Relaxed surfaces of Hf2Bi (I4/mmm)

Miller indices refer to the conventional cell with roughly a = 4.2 Å, c = 15.5 Å. A slab's termination, or an adsorbate's site, needn't be the most stable one. Unless it was free, the lattice is the bulk crystal's, which may come from another functional.

A (001) slab with H added as an adsorbate (4 Bi, 1 H and 8 Hf atoms), relaxed in r2SCAN with the first 8 atoms held:
13
Lattice="4.3138 4.3138 0 -4.3138 4.3138 0 0 0 19.7585" pbc="T T F"
Bi -2.157 2.157 6.223
Bi 2.157 2.157 6.223
Hf 0 0 6.511
Hf 0 4.314 6.511
Hf 0 2.157 8.629
Hf -2.157 4.314 8.629
Hf 2.157 4.314 8.629
Hf 0 6.471 8.629
Hf -0.002 4.324 10.764
Bi -2.151 2.155 11.018
Bi 2.15 2.156 11.018
Hf 0.003 8.609 10.971
H -0.034 0.191 12.829

A (001) slab with H added as an adsorbate (4 Bi, 1 H and 8 Hf atoms), relaxed in r2SCAN with the first 8 atoms held:
13
Lattice="4.3138 4.3138 0 -4.3138 4.3138 0 0 0 19.7585" pbc="T T F"
Bi -2.157 2.157 6.223
Bi 2.157 2.157 6.223
Hf 0 0 6.511
Hf 0 4.314 6.511
Hf 0 2.157 8.629
Hf -2.157 4.314 8.629
Hf 2.157 4.314 8.629
Hf 0 6.471 8.629
H -2.157 4.315 10.507
Hf -4.087 4.314 10.79
Hf -0.227 4.314 10.79
Bi 2.157 2.413 11.141
Bi 2.157 6.215 11.14

A (001) slab with N added as an adsorbate (4 Bi, 8 Hf and 1 N atoms), relaxed in r2SCAN with the first 8 atoms held:
13
Lattice="4.3138 4.3138 0 -4.3138 4.3138 0 0 0 19.7585" pbc="T T F"
Bi -2.157 2.157 6.223
Bi 2.157 2.157 6.223
Hf 0 0 6.511
Hf 0 4.314 6.511
Hf 0 2.157 8.629
Hf -2.157 4.314 8.629
Hf 2.157 4.314 8.629
Hf 0 6.471 8.629
Hf 0 0.171 10.849
Hf 0 4.143 10.849
N 0 2.157 10.879
Bi -1.816 6.471 11.175
Bi 1.816 6.471 11.175

A (001) slab (4 Bi and 8 Hf atoms), relaxed in r2SCAN with the first 8 atoms held:
12
Lattice="4.3138 4.3138 0 -4.3138 4.3138 0 0 0 19.7585" pbc="T T F"
Bi -2.157 2.157 6.223
Bi 2.157 2.157 6.223
Hf 0 0 6.511
Hf 0 4.314 6.511
Hf 0 2.157 8.629
Hf -2.157 4.314 8.629
Hf 2.157 4.314 8.629
Hf 0 6.471 8.629
Hf 0.002 0.007 10.747
Hf 0.002 4.307 10.747
Bi -2.15 6.471 11.032
Bi 2.154 6.471 11.037
